Relaxed structures from a DFT study of interstitial F in a stack of monoclinic HfO2(010) between TiN(001) electrodes

They can include metastable forms and reference structures, such as a clean host or a free molecule. Learned potentials proposed many of the starting structures, and made any amorphous part.

A periodic cell (FHf56N60O112Ti60), relaxed in r2SCAN:
289
Lattice="10.59 0 0 3.6134 10.0883 0 0.1023 0.1834 29.9502" pbc="T T T"
Ti 7.357 0.66 0.041
Ti 3.273 1.388 0.02
Ti 5.687 3.177 0.048
Ti 8.01 4.896 0.014
N 5.942 5.303 0.02
N 12.403 6.155 0.017
Ti 6.265 7.405 0.018
N 6.559 9.478 0.011
N 9.396 0.245 0.054
N 5.29 1.089 0.059
Ti 9.684 2.36 0.065
Ti 12.055 4.112 0.058
N 10.692 8.665 0.053
Ti 4.459 9.835 0.061
Ti 12.679 8.25 0.156
Ti 9.408 0.281 2.14
N 7.352 0.684 2.125
Ti 5.288 1.091 2.141
N 3.242 1.512 2.086
Ti 1.189 1.929 2.088
N 9.722 2.372 2.109
Ti 7.671 2.797 2.12
N 5.614 3.203 2.105
Ti 3.559 3.633 2.062
N 1.501 4.034 2.108
Ti 10.043 4.481 2.109
N 7.982 4.889 2.096
Ti 5.928 5.309 2.104
N 3.873 5.72 2.095
Ti 12.401 6.12 2.131
N 10.349 6.566 2.111
Ti 8.29 6.982 2.103
N 6.247 7.393 2.096
Ti 4.203 7.803 2.093
N 12.715 8.241 2.118
N 8.598 9.082 2.114
Ti 6.559 9.488 2.121
N 4.489 9.914 2.112
Ti 10.631 8.659 2.161
N 9.403 0.261 4.22
Ti 7.347 0.694 4.244
N 5.288 1.106 4.228
Ti 3.235 1.529 4.214
N 1.181 1.939 4.199
Ti 9.715 2.366 4.207
N 7.658 2.79 4.221
Ti 5.597 3.218 4.206
N 3.549 3.62 4.22
Ti 1.498 4.048 4.217
N 10.028 4.467 4.236
Ti 7.973 4.889 4.239
N 5.919 5.303 4.229
Ti 3.868 5.713 4.245
N 12.4 6.142 4.242
N 8.287 6.987 4.235
Ti 6.231 7.395 4.233
N 4.177 7.819 4.212
Ti 12.712 8.241 4.222
N 10.652 8.67 4.23
Ti 8.596 9.08 4.244
N 6.54 9.504 4.232
Ti 4.484 9.917 4.212
Ti 10.339 6.559 4.254
Ti 9.42 0.263 6.31
N 7.341 0.693 6.319
Ti 5.269 1.128 6.315
N 3.225 1.526 6.334
Ti 1.186 1.952 6.293
N 9.702 2.363 6.318
Ti 7.634 2.818 6.317
N 1.489 4.044 6.338
N 7.961 4.889 6.349
N 10.339 6.564 6.341
N 6.225 7.401 6.344
Ti 4.179 7.812 6.326
N 12.709 8.25 6.325
Ti 10.64 8.661 6.309
N 8.59 9.1 6.339
N 4.481 9.924 6.313
N 5.585 3.213 6.374
Ti 3.536 3.611 6.361
Ti 10.022 4.453 6.375
Ti 5.905 5.299 6.359
N 3.856 5.717 6.358
Ti 12.39 6.147 6.368
Ti 8.287 6.982 6.382
Ti 6.527 9.511 6.353
Ti 7.334 0.72 8.312
Ti 3.211 1.534 8.411
N 1.162 1.942 8.367
Ti 9.707 2.27 8.387
N 7.627 2.789 8.406
Ti 1.477 3.979 8.394
Ti 7.896 4.827 8.405
Ti 3.877 5.725 8.422
Ti 10.376 6.634 8.372
Ti 6.188 7.402 8.41
N 4.174 7.825 8.399
Ti 12.712 8.336 8.396
N 10.64 8.698 8.411
Ti 8.644 9.171 8.365
Ti 4.44 9.946 8.371
N 9.384 0.266 8.489
N 5.291 1.114 8.455
N 3.492 3.602 8.543
N 9.994 4.436 8.541
N 8.327 7.008 8.537
N 6.529 9.51 8.541
Ti 5.564 3.168 8.555
N 5.9 5.311 8.564
N 12.4 6.183 8.55
O 9.732 2.22 10.445
F 7.523 0.803 10.458
O 3.124 1.453 10.53
O 12.015 4.222 10.541
O 6.43 7.413 10.489
O 12.664 8.351 10.48
O 4.424 9.926 10.473
O 5.315 3.346 10.561
O 7.94 5.036 10.571
O 3.77 5.567 10.604
O 10.397 6.416 10.574
O 8.561 9.158 10.602
Hf 9.915 4.14 10.739
Hf 8.442 7.047 10.747
Hf 12.486 6.413 10.765
Hf 6.317 9.572 10.774
Hf 3.273 3.351 11.128
Hf 9.573 0.173 11.184
Hf 5.816 5.241 11.275
Hf 6.076 0.219 11.809
O 11.498 9.667 12.625
O 4.848 1.499 12.684
O 5.623 6.634 12.671
O 9.802 4.159 12.783
O 4.285 4.287 12.756
O 8.765 6.616 12.767
O 6.32 9.433 12.819
O 9.715 1.406 12.86
O 2.018 3.262 12.916
O 6.877 4.162 12.868
O 12.192 6.384 12.9
O 3.447 8.977 12.861
O 9.161 9.052 13.189
Hf 10.516 7.543 13.665
Hf 4.916 7.999 13.805
Hf 10.873 2.794 13.856
Hf 5.514 3.037 13.925
Hf 8.3 5.067 14.105
Hf 2.805 5.02 14.174
Hf 12.872 10.042 14.278
Hf 7.618 10.066 14.333
O 4.447 6.201 14.906
O 10.859 1.12 15.042
O 5.572 1.235 15.024
O 9.966 6.191 14.973
O 11.366 8.697 15.191
O 4.154 3.733 15.321
O 9.477 3.718 15.319
O 1.511 3.784 15.338
O 6.099 8.797 15.319
O 6.824 3.757 15.371
O 3.454 8.748 15.47
O 2.93 1.187 15.633
O 7.295 6.229 15.567
O 8.661 8.866 15.596
O 8.211 1.131 15.66
O 12.587 6.182 15.691
Hf 5.567 5.223 16.327
Hf 10.906 5.125 16.446
Hf 4.861 10.144 16.444
Hf 10.142 10.155 16.401
Hf 8.202 2.853 16.821
Hf 2.937 2.845 16.853
Hf 7.423 7.865 16.868
Hf 12.72 7.865 16.85
O 1.258 1.795 17.548
O 10.961 6.847 17.54
O 5.639 6.869 17.491
O 6.541 1.772 17.56
O 4.36 4.252 17.845
O 9.641 4.233 17.878
O 3.563 9.305 17.936
O 11.515 9.276 17.919
O 1.707 4.257 17.957
O 7.001 4.259 17.961
O 6.228 9.284 17.953
O 8.883 9.307 18.002
O 3.882 1.804 18.313
O 9.158 1.8 18.303
O 3.02 6.839 18.328
O 8.326 6.815 18.322
Hf 5.604 2.884 18.981
Hf 10.877 2.867 18.993
Hf 4.753 7.913 19.016
Hf 10.053 7.903 19.014
Hf 3.007 5.11 19.436
Hf 8.282 5.078 19.443
Hf 7.489 10.162 19.434
Hf 12.748 10.174 19.419
O 10.854 1.142 20.088
O 4.736 6.167 20.088
O 10.012 6.164 20.122
O 5.569 1.17 20.153
O 1.58 3.734 20.459
O 6.877 3.715 20.483
O 9.515 3.703 20.547
O 6.021 8.796 20.454
O 11.316 8.79 20.472
O 4.23 3.741 20.558
O 3.375 8.78 20.551
O 8.683 8.781 20.595
O 2.928 1.134 20.911
O 7.344 6.179 20.881
O 12.69 6.185 20.922
O 8.218 1.129 20.951
Hf 1.174 0.137 21.573
Hf 5.655 5.12 21.587
Hf 10.945 5.12 21.567
Hf 10.091 10.197 21.61
Hf 2.945 2.832 22.027
Hf 7.36 7.896 21.988
Hf 12.678 7.924 22.007
Hf 8.267 2.834 22.091
O 1.2 1.851 22.681
O 10.979 6.818 22.737
O 5.617 6.863 22.698
O 6.517 1.774 22.837
O 9.646 4.33 23.021
O 3.491 9.387 23.042
O 1.79 4.242 23.092
O 6.981 4.229 23.098
O 4.36 4.266 23.1
O 6.171 9.32 23.067
O 8.778 9.338 23.11
O 11.456 9.285 23.11
O 8.297 6.844 23.424
O 9.313 1.815 23.54
O 3.78 1.818 23.601
O 2.995 6.95 23.571
Hf 4.747 8.092 24.14
Hf 10.916 3.033 24.193
Hf 9.983 7.889 24.156
Hf 5.503 2.884 24.256
Hf 3.031 5.2 24.529
Hf 8.199 5.137 24.58
Hf 7.382 10.061 24.621
Hf 12.648 10.098 24.638
O 5.227 1.24 25.532
O 11.889 4.801 25.455
O 4.753 6.55 25.519
O 0.927 1.834 25.637
O 9.392 3.77 25.619
O 6.815 3.91 25.601
O 9.64 6.337 25.577
O 8.589 8.701 25.594
O 11.18 8.87 25.562
O 5.888 9.055 25.609
O 4.16 3.958 25.719
O 3.323 8.855 25.675
O 8.002 1.336 25.764
Hf 10.026 10.135 26.617
Hf 6.033 5.43 26.898
Hf 10.535 4.869 27.022
Hf 7.918 2.861 27.203
Hf 8.494 7.268 27.222
Hf 4.576 8.136 27.194
Hf 1.157 1.828 27.62
O 8.125 5.063 27.728
O 6.436 7.356 27.748
O 3.18 1.822 27.807
Hf 3.716 3.749 27.761
O 4.117 5.929 27.844
O 9.875 2.802 27.882
O 5.831 3.52 27.889
O 1.638 4.039 27.88
O 10.38 6.653 27.925
O 4.493 9.989 27.93
O 8.9 9.161 27.978
O 7.324 1.088 28.053
N 4.265 8 29.761
N 1.271 2.071 29.89
N 7.791 2.982 29.897
N 3.674 3.8 29.885
N 10.149 4.659 29.944
Ti 3.977 5.988 29.937
Ti 10.48 6.761 29.933
N 8.403 7.162 29.867
Ti 8.732 9.282 29.943

A periodic cell (Hf56N60O112Ti60), relaxed in r2SCAN:
288
Lattice="10.59 0 0 3.6134 10.0883 0 0.1023 0.1834 29.9502" pbc="T T T"
Ti 3.261 1.401 0.035
N 10.032 4.487 0.016
Ti 7.996 4.906 0.033
N 5.927 5.316 0.04
Ti 3.862 5.819 0.002
N 12.389 6.167 0.035
Ti 6.252 7.415 0.037
Ti 8.616 9.108 0.003
N 6.546 9.49 0.028
N 9.381 0.257 0.07
Ti 7.34 0.676 0.059
N 5.274 1.102 0.073
Ti 9.669 2.374 0.081
Ti 5.673 3.193 0.064
Ti 12.039 4.124 0.073
N 10.677 8.677 0.069
Ti 4.444 9.846 0.081
Ti 12.664 8.263 0.175
N 7.336 0.699 2.145
N 3.227 1.527 2.105
Ti 1.172 1.944 2.108
N 9.707 2.385 2.13
Ti 7.654 2.809 2.143
N 5.598 3.217 2.124
Ti 3.544 3.648 2.081
N 1.486 4.05 2.127
Ti 10.027 4.493 2.129
N 7.967 4.903 2.115
Ti 5.912 5.322 2.124
N 3.858 5.735 2.114
N 10.334 6.58 2.127
Ti 8.277 6.998 2.128
N 6.231 7.409 2.115
Ti 4.184 7.818 2.115
N 12.699 8.257 2.142
N 8.583 9.097 2.126
Ti 6.544 9.505 2.141
N 4.472 9.929 2.132
Ti 9.392 0.296 2.157
Ti 5.272 1.107 2.159
Ti 12.385 6.137 2.151
Ti 10.618 8.677 2.179
Ti 3.216 1.547 4.239
N 1.164 1.957 4.223
Ti 9.698 2.384 4.235
N 7.64 2.807 4.249
Ti 5.581 3.236 4.228
N 3.534 3.639 4.243
Ti 1.482 4.064 4.242
N 8.27 7.005 4.25
N 4.161 7.836 4.239
Ti 12.696 8.261 4.249
Ti 4.467 9.935 4.23
N 9.384 0.28 4.254
Ti 7.331 0.708 4.255
N 5.272 1.123 4.254
N 10.011 4.486 4.255
Ti 7.956 4.908 4.262
N 5.902 5.321 4.254
Ti 3.851 5.732 4.271
N 12.384 6.16 4.263
Ti 10.324 6.575 4.274
Ti 6.213 7.414 4.253
N 10.635 8.689 4.255
Ti 8.576 9.101 4.257
N 6.522 9.522 4.253
Ti 5.272 1.145 6.348
Ti 1.159 1.969 6.322
N 9.679 2.385 6.345
Ti 10.622 8.705 6.339
N 4.46 9.945 6.343
Ti 9.378 0.286 6.363
N 7.321 0.715 6.37
N 3.208 1.546 6.358
Ti 7.608 2.819 6.351
N 5.57 3.233 6.404
Ti 3.521 3.63 6.389
N 1.472 4.063 6.361
Ti 10.003 4.468 6.387
N 7.944 4.913 6.378
Ti 5.889 5.32 6.386
N 3.842 5.738 6.384
Ti 12.38 6.172 6.388
N 10.322 6.588 6.365
Ti 8.27 7.016 6.379
N 6.211 7.423 6.376
Ti 4.162 7.836 6.36
N 12.689 8.27 6.354
N 8.569 9.122 6.365
Ti 6.511 9.533 6.369
Ti 3.194 1.55 8.434
N 1.131 1.969 8.394
Ti 9.667 2.328 8.409
N 7.601 2.818 8.446
Ti 1.449 3.998 8.417
Ti 7.898 4.904 8.439
Ti 3.877 5.76 8.449
Ti 10.319 6.655 8.393
N 4.159 7.839 8.425
Ti 12.68 8.344 8.429
N 10.617 8.702 8.44
Ti 8.612 9.169 8.406
Ti 4.403 9.967 8.419
Ti 7.306 0.726 8.463
N 5.26 1.142 8.487
N 9.976 4.461 8.543
N 8.312 7.043 8.535
Ti 6.221 7.422 8.464
N 6.493 9.539 8.537
N 9.349 0.297 8.573
Ti 5.575 3.187 8.593
N 3.477 3.624 8.57
N 5.892 5.337 8.604
N 12.384 6.204 8.565
O 9.613 2.316 10.446
O 12.002 4.236 10.547
O 6.512 7.434 10.544
O 12.63 8.377 10.505
O 8.423 9.241 10.527
O 4.408 9.918 10.466
O 3.095 1.496 10.552
O 5.334 3.367 10.57
O 7.985 5.158 10.61
O 3.775 5.593 10.612
O 10.381 6.37 10.553
Hf 9.887 4.226 10.772
Hf 12.492 6.442 10.755
Hf 6.305 9.597 10.791
Hf 9.492 0.313 11.007
Hf 8.58 7.22 11.043
Hf 3.279 3.402 11.092
Hf 5.887 5.276 11.257
Hf 6.273 0.233 11.54
O 9.994 8.459 12.26
O 7.979 0.385 12.556
O 4.973 1.294 12.707
O 10.271 1.294 12.744
O 5.573 6.595 12.688
O 6.916 4.108 12.834
O 9.839 4.139 12.824
O 4.339 4.243 12.752
O 6.346 9.385 12.835
O 2.108 3.279 12.93
O 12.204 6.223 12.864
O 8.658 6.554 12.942
O 3.305 8.761 12.949
Hf 10.969 2.784 13.838
Hf 5.559 2.97 13.847
Hf 10.672 7.288 13.766
Hf 4.886 7.955 13.833
Hf 2.864 4.972 14.165
Hf 8.276 4.961 14.168
Hf 12.961 10.13 14.178
Hf 7.532 10.169 14.34
O 4.41 6.199 14.968
O 11.377 8.734 15.029
O 10.794 1.183 15.149
O 5.484 1.255 15.093
O 9.843 6.111 15.107
O 9.512 3.641 15.346
O 4.202 3.697 15.304
O 6.838 3.709 15.344
O 6.075 8.817 15.34
O 8.676 8.824 15.31
O 1.576 3.786 15.363
O 7.237 6.2 15.535
O 12.45 6.262 15.515
O 3.452 8.794 15.504
O 8.177 1.119 15.598
O 2.855 1.212 15.58
Hf 5.587 5.177 16.325
Hf 10.153 10.126 16.294
Hf 10.912 5.068 16.458
Hf 4.828 10.137 16.469
Hf 8.226 2.786 16.811
Hf 12.732 7.848 16.809
Hf 7.443 7.854 16.774
Hf 2.964 2.847 16.857
O 5.699 6.839 17.49
O 11.009 6.8 17.545
O 6.578 1.708 17.556
O 1.313 1.775 17.597
O 4.379 4.22 17.845
O 8.876 9.245 17.848
O 7.019 4.216 17.929
O 9.66 4.196 17.894
O 11.528 9.241 17.857
O 6.244 9.256 17.93
O 1.74 4.241 17.954
O 3.579 9.284 17.968
O 3.069 6.792 18.24
O 3.927 1.759 18.262
O 9.197 1.75 18.276
O 8.347 6.783 18.251
Hf 5.631 2.838 18.951
Hf 10.889 2.837 19.003
Hf 4.782 7.881 18.987
Hf 10.051 7.877 18.956
Hf 3.02 5.098 19.43
Hf 8.287 5.065 19.411
Hf 7.488 10.135 19.402
Hf 12.75 10.135 19.404
O 5.573 1.133 20.124
O 10.832 1.125 20.107
O 4.73 6.152 20.085
O 10.005 6.156 20.101
O 6.022 8.776 20.438
O 11.312 8.771 20.434
O 1.583 3.72 20.457
O 4.234 3.717 20.542
O 6.882 3.694 20.461
O 9.514 3.692 20.54
O 3.377 8.75 20.543
O 8.679 8.758 20.534
O 7.34 6.163 20.848
O 2.924 1.117 20.867
O 8.215 1.111 20.932
O 12.679 6.178 20.888
Hf 10.939 5.11 21.549
Hf 5.661 5.093 21.569
Hf 4.789 10.198 21.561
Hf 10.097 10.174 21.585
Hf 2.947 2.809 22.012
Hf 7.366 7.873 21.962
Hf 12.682 7.907 21.994
Hf 8.271 2.814 22.077
O 1.214 1.823 22.68
O 5.63 6.84 22.683
O 10.982 6.801 22.726
O 6.518 1.753 22.819
O 9.65 4.314 23.012
O 6.179 9.295 23.049
O 3.495 9.369 23.034
O 1.794 4.222 23.081
O 4.364 4.245 23.088
O 6.986 4.208 23.084
O 8.782 9.312 23.077
O 11.46 9.267 23.093
O 8.304 6.824 23.403
O 9.317 1.799 23.531
O 3.005 6.927 23.547
O 3.79 1.794 23.58
Hf 9.984 7.875 24.143
Hf 4.752 8.07 24.125
Hf 5.507 2.866 24.243
Hf 10.92 3.017 24.184
Hf 3.032 5.181 24.52
Hf 8.198 5.124 24.571
Hf 7.385 10.042 24.602
Hf 12.646 10.085 24.63
O 11.889 4.799 25.447
O 5.229 1.225 25.521
O 4.749 6.537 25.509
O 0.928 1.843 25.648
O 9.39 3.763 25.612
O 6.809 3.9 25.595
O 9.636 6.33 25.57
O 8.59 8.692 25.581
O 11.175 8.863 25.55
O 5.885 9.049 25.595
O 4.154 3.945 25.719
O 3.323 8.843 25.664
O 8.011 1.323 25.771
Hf 10.026 10.128 26.618
Hf 6.025 5.428 26.889
Hf 10.531 4.869 27.013
Hf 7.91 2.86 27.205
Hf 8.486 7.264 27.217
Hf 4.576 8.142 27.186
Hf 1.146 1.833 27.634
O 8.112 5.066 27.727
O 6.429 7.356 27.745
O 3.168 1.833 27.825
Hf 3.706 3.76 27.769
O 4.112 5.941 27.848
O 9.865 2.812 27.891
O 5.821 3.532 27.898
O 1.627 4.05 27.889
O 10.366 6.648 27.931
O 4.484 9.989 27.936
O 8.891 9.158 27.977
O 7.305 1.097 28.059
N 4.253 8.011 29.787
N 1.257 2.084 29.906
N 7.776 2.995 29.915
N 3.66 3.813 29.898
Ti 10.464 6.77 29.946
N 8.388 7.172 29.886
